Relaxed structures: amorphous Si29Ga8Se63

A learned potential made each cell by melting and quenching, and DFT then relaxed it at 0 K.

A cell of the glass, with its volume free (8 Ga, 63 Se and 29 Si atoms), relaxed in r2SCAN+rVV10:
100
Lattice="14.6152 0 0 0 14.6152 0 0 0 14.6152" pbc="T T T"
Si 9.546 4.71 0.02
Se 9.838 11.819 0.125
Se 4.968 11.991 0.145
Ga 4.613 1.148 0.194
Si 12.344 2.574 0.25
Si 0.019 0.285 0.524
Se 13.584 10.934 0.74
Se 4.548 4.031 0.794
Se 8.117 6.111 1.045
Si 13.183 8.505 1.055
Ga 6.87 4.087 1.224
Se 11.295 4.282 1.372
Se 4.908 8.346 1.613
Se 1.803 6.234 1.727
Se 13.87 1.99 1.833
Si 4.295 10.567 1.775
Se 10.937 8.456 1.883
Se 2.026 10.216 1.939
Se 1.346 13.642 1.863
Si 10.1 10.548 2.035
Se 7.664 13.744 2.286
Si 2.809 8.154 2.496
Se 7.921 9.983 2.494
Se 3.963 0.853 2.875
Ga 4.697 3.087 2.985
Ga 13.183 11.503 3.228
Se 7.141 2.993 3.375
Ga 6.296 0.608 3.537
Si 7.157 11.879 3.485
Se 10.904 11.906 3.648
Se 4.894 11.525 3.758
Si 0.085 13.314 3.798
Si 2.133 5.738 3.901
Se 14.012 9.459 4.154
Se 0.58 4.149 4.46
Se 4.027 4.588 4.824
Se 2.56 7.787 4.763
Se 9.889 0.462 5.038
Se 14.029 0.588 4.993
Se 1.779 12.671 5.298
Se 11.573 5.212 5.451
Se 7.961 11.797 5.637
Se 6.14 0.429 5.889
Si 2.199 3.6 5.969
Se 10.599 8.82 5.997
Si 12.782 9.535 6.05
Si 8.139 14.014 6.096
Si 1.094 14.606 6.412
Se 2.805 1.547 6.666
Se 8.57 3.423 6.922
Si 11.641 7.003 6.879
Se 12.777 11.599 6.974
Si 9.781 1.479 7.077
Si 10.648 4.258 7.297
Se 13.706 7.847 7.304
Ga 0.456 11.758 7.481
Se 1.708 5.122 7.578
Se 11.718 2.318 7.947
Se 1.829 10.051 8.307
Se 8.784 14.404 8.266
Se 5.363 4.244 8.389
Se 0.698 13.938 8.511
Se 10.709 6.023 8.74
Se 7.771 10.644 8.946
Se 4.696 12.923 8.934
Si 3.334 4.929 9.181
Ga 2.994 11.441 9.825
Se 3.473 7.016 10.068
Si 6.123 11.687 10.129
Se 0.716 2.517 10.201
Se 7.94 2.463 10.547
Si 5.876 3.442 10.481
Se 10.866 12.494 10.534
Se 14.36 6.465 10.649
Se 13.531 10.095 10.708
Si 8.959 11.289 10.787
Si 2.65 3.482 10.916
Se 4.775 10.011 11.092
Se 4.308 1.917 11.159
Si 1.809 6.599 11.594
Se 13.327 14.562 11.645
Se 9.806 9.458 11.84
Se 1.985 12.381 11.823
Se 7.374 12.647 11.777
Si 11.69 10.773 11.872
Se 6.177 5.17 11.984
Si 14.058 8.294 12.01
Si 14.554 1.772 12.208
Si 8.076 3.977 12.224
Se 9.982 5.2 12.443
Se 2.38 4.738 12.797
Ga 3.783 11.392 12.817
Se 13.314 3.515 13.024
Se 1.557 8.371 13.001
Se 12.357 7.983 13.446
Se 1.598 1.079 13.656
Si 12.765 14.092 13.825
Si 11.979 11.841 13.975
Se 8.254 2.753 14.235
Se 10.993 0.764 14.52

A cell of the glass, with its volume free (8 Ga, 63 Se and 29 Si atoms), relaxed in r2SCAN+rVV10:
100
Lattice="14.6797 0 0 0 14.6797 0 0 0 14.6797" pbc="T T T"
Si 11.474 8.793 0.216
Si 8.62 9.446 0.236
Se 10.457 10.838 0.231
Se 9.682 7.428 0.431
Se 4.343 9.955 0.391
Si 9.575 3.039 0.646
Si 1.813 5.645 0.7
Si 0.164 8.696 1.056
Si 5.979 11.378 1.138
Se 2.897 3.756 1.226
Se 8.013 4.561 1.174
Se 0.562 10.841 1.615
Se 5.569 1.549 1.703
Se 12.819 8.09 1.931
Se 1.814 7.427 2.103
Se 7.383 9.823 2.102
Si 7.066 14.3 2.228
Se 10.374 1.998 2.518
Si 6.822 3.175 2.569
Se 5.256 12.792 2.732
Se 14.376 3.648 3.187
Se 2.558 0.995 3.421
Se 5.791 5.043 3.447
Se 13.523 0.238 3.567
Si 8.443 2.058 3.847
Si 0.507 1.707 4.1
Se 12.185 11.859 4.24
Se 7.731 0.053 4.507
Se 11.418 5.683 4.574
Se 1.377 12.135 4.608
Se 2.651 5.145 4.865
Si 14.004 13.11 4.882
Ga 13.411 4.233 5.259
Si 4.76 4.479 5.372
Se 10.356 9.007 5.394
Si 2.981 1.249 5.649
Se 8.417 3.328 5.783
Se 14.228 9.174 5.754
Si 12.258 10.379 5.954
Se 4.964 2.316 6.08
Si 10.414 4.203 6.142
Se 0.959 2.075 6.311
Se 12.01 2.654 6.422
Si 11.203 7.091 6.454
Si 1.568 12.804 6.779
Se 5.799 5.817 6.933
Si 2.083 5.857 6.952
Se 3.419 14.15 7.009
Se 14.102 13.564 7.11
Se 14.469 5.4 7.151
Se 2.79 7.973 7.2
Se 7.772 11.69 7.237
Ga 13.32 7.567 7.438
Ga 9.564 10.17 7.561
Se 9.87 5.786 7.745
Ga 0.956 9.339 7.925
Se 11.759 11.03 8.022
Se 2.135 11.341 8.392
Se 2.728 4.358 8.569
Si 4.942 4.877 8.814
Se 8.587 8.786 9.223
Si 7.411 10.754 9.281
Se 14.104 2.194 9.39
Se 6.051 3.019 9.544
Se 14.122 8.392 9.491
Se 5.193 10.265 9.707
Se 10.681 3.188 10.419
Se 5.27 6.276 10.598
Se 0.652 13.619 10.746
Si 12.326 1.705 10.76
Se 8.304 12.231 10.817
Se 11.716 14.216 10.823
Se 4.64 13.927 10.886
Se 14.579 5.192 10.951
Si 0.296 2.96 11.346
Si 6.317 4.383 11.369
Si 4.92 11.713 11.457
Se 2.44 2.302 11.796
Se 8.399 5.233 11.834
Ga 2.586 14.279 11.999
Si 13.629 14.126 12.091
Se 1.138 10.266 12.387
Si 9.717 3.472 12.49
Si 6.983 11.388 12.485
Se 13.486 1.865 12.82
Si 0.586 6.277 12.825
Se 12.483 8.563 12.825
Se 7.521 9.193 12.925
Se 5.734 3.346 13.297
Se 2.88 6.212 13.294
Ga 3.459 11.153 13.257
Si 0.005 8.485 13.378
Se 8.927 1.634 13.58
Ga 3.46 3.765 13.571
Se 13.192 13.055 13.98
Se 11.126 4.25 14.12
Ga 0.586 11.899 14.171
Se 2.568 13.345 14.221
Se 7.212 12.699 14.336
Se 14.396 5.157 14.601

A cell of the glass, with its volume free (8 Ga, 63 Se and 29 Si atoms), relaxed in r2SCAN+rVV10:
100
Lattice="14.3368 0 0 0 14.3368 0 0 0 14.3368" pbc="T T T"
Si 6.251 2.191 0.447
Se 4.274 9.327 0.365
Se 11.648 3.196 0.526
Se 8.203 8.569 0.532
Se 11.804 7.172 0.66
Si 6.497 10.061 0.709
Se 8.302 1.056 0.904
Se 0.44 4.871 0.851
Se 11.028 10.728 0.903
Si 12.583 12.359 0.945
Si 1.557 13.105 0.874
Se 1.252 0.993 1.214
Se 8.283 5.01 1.39
Si 12.519 5.098 1.359
Se 0.261 11.428 1.588
Ga 9.625 3.097 1.752
Se 3.479 12.637 2.151
Se 11.982 14.041 2.35
Si 3.09 0.593 2.549
Si 5.011 1.907 2.487
Se 5.748 6.866 2.694
Si 11.803 7.578 2.919
Se 6.389 10.7 2.871
Ga 4.706 8.985 3.017
Si 8.313 0.667 3.241
Si 11.312 10.382 3.2
Se 4.053 3.794 3.342
Se 12.287 5.467 3.632
Se 13.259 9.22 3.616
Se 9.889 8.641 3.681
Si 11.027 12.672 3.933
Se 8.747 12.851 3.876
Se 6.176 0.692 4.033
Se 9.755 2.207 3.968
Se 2.58 9.211 4.094
Se 2.47 0.541 4.753
Si 6.477 6.735 4.839
Si 2.996 2.736 5.137
Se 1.248 4.188 5.217
Se 8.174 5.288 5.153
Se 12.031 13.687 5.704
Se 6.981 8.824 5.769
Se 4.609 6.215 6.081
Se 12.214 2.88 6.179
Si 3.193 9.589 6.268
Se 3.326 11.852 6.322
Se 4.583 2.937 6.793
Si 5.046 8.31 6.796
Si 9.279 6.63 6.856
Si 14.128 3.93 6.996
Ga 11.227 5.118 7.282
Se 8.739 1.672 7.408
Se 13.51 6.039 7.404
Se 12.428 10.835 7.681
Si 11.272 12.789 7.665
Se 5.983 13.788 7.668
Se 1.635 8.822 7.797
Se 9.065 12.171 7.914
Ga 11.031 1.96 8.136
Si 4.734 1.298 8.379
Ga 3.713 12.512 8.55
Si 8.113 14.184 8.553
Se 0.642 2.722 8.7
Se 2.797 5.485 8.947
Se 8.098 5.792 8.852
Se 5.269 8.388 9.042
Se 2.874 0.316 9.167
Si 3.103 7.755 9.211
Se 11.822 14.328 9.226
Se 11.132 7.677 9.401
Ga 11.382 9.968 9.574
Se 11.115 3.815 9.702
Se 5.78 2.764 9.794
Se 0.175 12.964 10.25
Ga 13.407 3.511 10.282
Si 9.119 7.121 10.338
Se 3.624 11.026 10.46
Se 8.025 14.103 10.851
Si 2.065 5.761 11.051
Se 7.827 8.862 11.162
Si 1.649 11.637 11.349
Se 14.069 5.736 11.407
Si 6.828 1.627 11.468
Se 2.712 7.892 11.471
Se 11.007 11.272 11.487
Si 13.158 11.887 11.796
Se 0.212 10.103 12.228
Se 13.844 2.284 12.323
Se 8.372 3.117 12.26
Se 9.687 6.218 12.389
Se 2.732 4.196 12.545
Si 7.844 7.423 12.936
Si 0.48 4.172 13.021
Se 5.26 1.036 13.089
Se 5.984 6 13.074
Se 2.579 12.991 13.09
Se 12.935 13.536 13.381
Se 6.613 11.85 13.624
Si 7.174 4.211 13.933
Ga 4.351 11.746 14.234

A cell of the glass, with its volume free (8 Ga, 63 Se and 29 Si atoms), relaxed in r2SCAN+rVV10:
100
Lattice="14.5066 0 0 0 14.5066 0 0 0 14.5066" pbc="T T T"
Se 8.835 2.704 0.116
Se 7.746 8.717 0.36
Si 8.983 4.809 1.109
Si 7.458 10.842 1.128
Se 14.073 0.698 1.324
Se 2.841 6.233 1.291
Se 10.452 0.013 1.431
Si 2.201 4.095 1.704
Se 6.897 14.227 2.046
Se 4.124 3.023 2.273
Se 5.503 10.613 2.258
Se 7.216 5.426 2.42
Se 9.184 11.334 2.549
Se 3.46 13.529 2.679
Si 12.359 14.428 2.654
Se 10.589 4.622 2.75
Si 8.934 13.602 2.898
Se 0.341 4.106 2.984
Si 5.478 12.721 3.042
Si 14.402 1.84 3.257
Se 12.728 12.26 3.284
Se 9.043 8.159 3.714
Si 9.001 5.859 3.816
Ga 3.644 1.091 3.883
Se 12.411 1.484 4.328
Si 1.447 1.188 4.839
Se 9.236 14.415 5.011
Se 5.654 1.85 5.062
Se 6.091 12.339 5.284
Si 13.743 12.448 5.328
Se 1.29 13.482 5.521
Se 0.033 10.319 5.626
Se 12.005 7.699 5.741
Si 9.978 8.683 5.756
Se 9.782 10.946 5.893
Ga 6.996 14.5 5.927
Se 9.043 5.144 5.986
Se 6.167 7.249 6.109
Se 2.806 4.358 6.272
Se 13.678 3.916 6.394
Si 1.18 2.787 6.547
Si 8.417 7.213 6.799
Se 3.212 10.146 6.83
Se 12.403 13.382 6.881
Ga 4.494 2.851 7.044
Ga 4.303 12.187 7.028
Si 13.293 9.057 7.079
Si 11.101 11.686 7.639
Ga 5.041 8.982 7.688
Se 0.316 7.67 8.058
Si 5.917 6.068 8.166
Se 6.901 0.121 8.311
Se 6.318 3.91 8.275
Se 6.947 10.309 8.321
Se 1.183 1.492 8.446
Si 3.467 1.379 8.636
Si 12.939 3.911 8.569
Si 4.742 13.914 8.672
Se 11.742 2.005 8.781
Se 11.552 5.713 8.813
Se 12.164 10.039 8.773
Se 8.015 6.825 9.131
Se 4.202 7.155 9.062
Se 9.889 12.789 9.219
Si 13.52 6.549 9.621
Se 0.161 4.598 9.946
Si 7.383 8.984 10.088
Se 13.537 13.786 10.198
Se 3.771 2.243 10.742
Se 1.073 10.601 10.831
Se 4.561 12.989 10.775
Si 11.467 13.129 10.893
Ga 11.091 2.085 11.072
Se 8.878 3.732 11.105
Se 9.183 9.544 11.33
Se 12.811 7.855 11.356
Se 5.735 8.922 11.645
Si 14.125 12.15 11.657
Si 4.794 0.514 11.817
Se 7.085 0.754 11.953
Se 10.415 0.118 12.203
Se 1.963 6.94 12.155
Se 12.022 11.371 12.224
Se 12.416 3.405 12.539
Si 7.452 2.861 12.705
Ga 10.369 4.327 12.939
Si 14.443 7.767 12.948
Si 7.485 9.802 12.881
Si 1.729 10.86 13.06
Se 5.7 4.218 13.223
Se 0.809 12.961 13.387
Se 7.371 11.957 13.638
Se 3.753 10.663 13.72
Se 4.023 0.327 13.947
Se 1.794 3.385 13.985
Si 1.522 5.728 14.001
Se 9.667 6.275 14.036
Ga 4.268 2.631 14.301
Se 0.131 9.565 14.26
Se 13.842 6.073 14.4

A cell of the glass, with its volume free (8 Ga, 63 Se and 29 Si atoms), relaxed in r2SCAN+rVV10:
100
Lattice="14.5186 0 0 0 14.5186 0 0 0 14.5186" pbc="T T T"
Se 0.046 0.193 0.05
Se 6.541 7.899 0.832
Ga 7.206 10.18 0.84
Si 1.175 1.88 1.157
Se 9.138 14.366 1.386
Se 13.393 9.069 1.69
Si 12.11 7.152 1.777
Se 9.535 10.687 1.835
Se 6.507 2.235 1.891
Se 2.924 0.863 2.187
Se 6.198 11.886 2.198
Se 3.938 4.713 2.258
Se 1.777 7.14 2.308
Se 9.94 7.221 2.32
Se 10.47 2.927 2.376
Se 14.3 3.164 2.41
Si 8.33 12.585 2.522
Si 8.563 1.678 2.678
Si 0.007 8.018 3.412
Se 3.291 10.405 3.38
Si 5.708 3.783 3.451
Ga 5.937 7.358 3.527
Se 13.004 6.266 3.738
Si 2.765 5.811 3.91
Se 7.232 5.158 4.212
Si 9.505 10.485 4.214
Si 2.753 1.731 4.3
Si 10.797 2.123 4.501
Si 0.727 2.938 4.482
Ga 10.932 7.573 4.537
Se 9.059 12.658 4.706
Se 7.708 9.23 4.94
Se 11.541 9.871 4.882
Se 12.35 0.479 5.01
Se 8.649 1.476 4.958
Se 4.611 2.777 5.209
Ga 2.832 8.92 5.217
Si 3.394 11.701 5.227
Se 4.819 13.483 5.267
Se 1.286 4.919 5.424
Se 0.401 8.886 5.424
Se 3.976 6.847 5.519
Se 1.336 12.776 5.552
Se 11.684 3.784 5.782
Si 2.811 14.466 5.75
Si 13.446 2.309 5.891
Se 9.948 6.587 6.467
Si 8.56 8.337 6.908
Se 3.882 10.272 6.904
Se 2.998 0.898 7.826
Se 6.686 7.575 7.877
Se 9.588 10.127 7.999
Se 13.842 2.71 8.127
Se 12.973 8.024 8.476
Ga 0.892 1.075 8.799
Si 11.084 9.095 9.383
Se 13.816 13.721 9.372
Se 10.732 1.358 9.473
Se 2.568 12.187 9.484
Se 7.87 4.095 9.609
Se 2.722 8.522 9.641
Se 4.22 4.925 9.773
Ga 7.733 6.496 9.769
Se 5.387 1.418 10.008
Se 5.778 10.846 10.029
Se 0.722 5.578 10.096
Se 8.091 13.345 10.163
Si 13.405 6.891 10.384
Ga 9.828 7.435 10.493
Si 14.058 10.406 10.529
Si 5.928 3.551 10.554
Si 3.608 10.438 10.61
Si 12.414 0.589 10.756
Se 11.746 10.731 10.817
Si 1.027 13.047 10.879
Se 11.553 5.597 11.017
Si 9.587 0.238 11.13
Se 1.963 0.646 11.269
Si 1.709 7.303 11.262
Si 6.711 0.184 11.401
Se 6.275 7.426 11.571
Se 13.338 2.467 11.671
Si 4.69 5.767 11.838
Se 14.241 8.293 12.083
Si 5.782 11.437 12.254
Se 11.34 13.877 12.325
Se 8.253 1.439 12.522
Se 0.142 11.843 12.504
Se 5.217 13.613 12.718
Se 5.607 3.956 12.842
Si 0.54 1.581 12.857
Se 3.798 10.411 12.882
Se 2.933 6.641 13.05
Se 9.964 8.283 12.951
Se 7.787 10.881 13.113
Si 10.78 6.147 13.233
Ga 7.823 7.107 13.511
Se 8.944 4.937 13.621
Se 1.716 3.216 13.865
Se 12.631 5.792 14.506

A cell of the glass, with its volume free (8 Ga, 63 Se and 29 Si atoms), relaxed in r2SCAN+rVV10:
100
Lattice="14.4824 0 0 0 14.4824 0 0 0 14.4824" pbc="T T T"
Si 12.051 1.674 0.111
Se 14.202 1.019 0.327
Se 10.294 0.17 0.372
Se 3.066 2.032 0.449
Se 6.596 1.416 0.643
Si 7.001 10.003 0.821
Se 7.638 12.207 0.927
Si 14.476 13.302 0.856
Si 3.629 4.166 0.998
Se 1.452 4.929 1.452
Se 11.346 3.118 1.706
Se 2.128 13.267 1.666
Ga 11.877 6.789 2.035
Se 5.332 4.244 2.489
Se 9.615 6.712 2.74
Se 13.371 12.614 2.729
Se 13.293 8.515 2.935
Se 6.827 9.555 3.033
Si 8.171 11.431 3.023
Se 10.443 11.198 3.259
Si 0.965 13.017 3.631
Ga 1.715 6.105 3.803
Se 3.41 7.785 3.876
Se 8.448 0.397 4.126
Se 12.632 5.123 4.055
Si 14.009 6.931 4.404
Se 4.443 14.378 4.515
Si 4.363 4.33 4.573
Se 2.054 11.251 4.564
Si 10.446 5.865 4.667
Se 2.169 3.909 4.752
Si 7.726 12.78 4.83
Se 12.144 1.458 4.96
Se 1.046 0.253 5.08
Se 9.362 3.955 5.132
Se 6.961 6.827 5.058
Si 4.71 6.514 5.212
Si 10.739 12.356 5.264
Si 10.28 0.169 5.476
Se 5.894 3.219 5.862
Si 5.708 13.04 5.872
Se 12.773 11.916 6.094
Se 10.393 7.521 6.205
Ga 13.497 14.234 6.243
Si 4.895 1.263 6.306
Se 8.913 11.786 6.532
Se 14.108 7.636 6.572
Ga 10.892 2.926 6.652
Se 4.831 11.086 6.671
Si 2.669 11.934 6.685
Si 6.709 6.75 7.327
Se 6.406 0.05 7.467
Se 4.424 6.609 7.488
Se 9.93 0.945 7.612
Se 3.058 1.63 7.591
Se 1.177 10.564 7.794
Se 7.313 8.856 7.958
Ga 13.821 5.841 8.126
Si 2.72 13.896 8.05
Ga 9.973 6.26 8.226
Se 11.713 4.502 8.406
Se 13.526 0.471 8.531
Se 7.831 5.167 8.467
Se 0.972 4.202 8.719
Si 0.845 13.876 9.406
Se 4.176 13.096 9.683
Si 0.741 11.526 9.844
Se 10.274 7.877 10.004
Si 8.086 8.464 10.06
Se 13.905 7.074 10.375
Se 13.098 10.793 10.359
Si 1.144 5.505 10.547
Se 3.031 6.76 10.649
Se 7.707 10.459 11.117
Se 1.421 0.708 11.2
Si 3.625 0.077 11.333
Se 2.267 10.592 11.26
Se 6.786 7.085 11.365
Ga 1.442 8.358 11.445
Se 4.9 1.995 11.589
Se 12.299 14.245 11.675
Se 8.518 0.128 11.786
Si 12.736 12.077 12.215
Se 0.893 4.303 12.472
Se 11.954 2.898 12.696
Si 6.988 8.94 12.659
Si 10.349 13.692 12.713
Se 10.691 11.454 13.021
Se 4.202 13.514 13.278
Se 0.031 11.769 13.628
Si 4.846 1.192 13.739
Ga 8.491 1.655 13.674
Se 8.697 4.081 13.694
Se 4.158 5.628 13.819
Si 1.871 5.892 13.81
Se 1.027 7.973 13.795
Se 5.219 9.691 13.908
Si 10.894 4.255 14.234
Se 12.008 6.242 14.21
Se 8.511 8.597 14.332
